Relaxed crystal structures

PbF4 (I4/mmm), relaxed in HSE06:
{"group": "I4/mmm", "cell": {"a": 4.301, "c": 8.585}, "sites": [["Pb", "2a", 0, 0, 0], ["F", "4c", 0, 0.5, 0], ["F", "4e", 0, 0, 0.2272]]}

AgPbF6 (P-1), relaxed in HSE06:
{"group": "P-1", "cell": {"a": 6.152, "b": 6.017, "c": 5.809, "alpha": 57.24, "beta": 57.73, "gamma": 53.86}, "sites": [["Pb", "1a", 0, 0, 0], ["Ag", "1h", 0.5, 0.5, 0.5], ["F", "2i", 0.7539, 0.1336, 0.3659], ["F", "2i", 0.357, 0.7433, 0.1413], ["F", "2i", 0.1061, 0.3356, 0.7807]]}

PbPdF6 (R-3), relaxed in HSE06:
{"group": "R-3", "cell": {"a": 5.54, "c": 14.73}, "sites": [["Pb", "3a", 0, 0, 0], ["Pd", "3b", 0, 0, 0.5], ["F", "18f", 0.2794, -0.046, 0.081]]}

PbPdF6 (R-3m), relaxed in HSE06:
{"group": "R-3m", "cell": {"a": 7.363, "c": 7.022}, "sites": [["Pb", "3a", 0, 0, 0], ["Pd", "3b", 0, 0, 0.5], ["F", "18h", 0.1167, 0.8833, 0.668]]}

AgPbF7 (P-1), relaxed in HSE06:
{"group": "P-1", "cell": {"a": 4.269, "b": 7.638, "c": 5.252, "alpha": 84.86, "beta": 69.43, "gamma": 97.37}, "sites": [["Pb", "1a", 0, 0, 0], ["Ag", "1c", 0, 0.5, 0], ["F", "1d", 0.5, 0, 0], ["F", "2i", 0.9864, 0.2545, 0.1546], ["F", "2i", 0.7971, 0.8761, 0.3755], ["F", "2i", 0.2645, 0.5879, 0.1943]]}

AgPbF8 (P-1), relaxed in HSE06:
{"group": "P-1", "cell": {"a": 5.91, "b": 5.18, "c": 6.14, "alpha": 91.64, "beta": 62.08, "gamma": 89.98}, "sites": [["Pb", "1a", 0, 0, 0], ["Ag", "1e", 0.5, 0.5, 0], ["F", "2i", 0.1888, 0.2717, 0.1369], ["F", "2i", 0.6764, 0.2702, 0.1371], ["F", "2i", 0.8471, 0.8349, 0.3153], ["F", "2i", 0.3614, 0.7079, 0.2858]]}

PbAuF8 (P-1), relaxed in HSE06:
{"group": "P-1", "cell": {"a": 5.976, "b": 5.173, "c": 6.186, "alpha": 91.21, "beta": 60.33, "gamma": 91.07}, "sites": [["Pb", "1a", 0, 0, 0], ["Au", "1e", 0.5, 0.5, 0], ["F", "2i", 0.1893, 0.2733, 0.1439], ["F", "2i", 0.6833, 0.2647, 0.1413], ["F", "2i", 0.841, 0.8201, 0.3137], ["F", "2i", 0.3576, 0.7173, 0.2852]]}
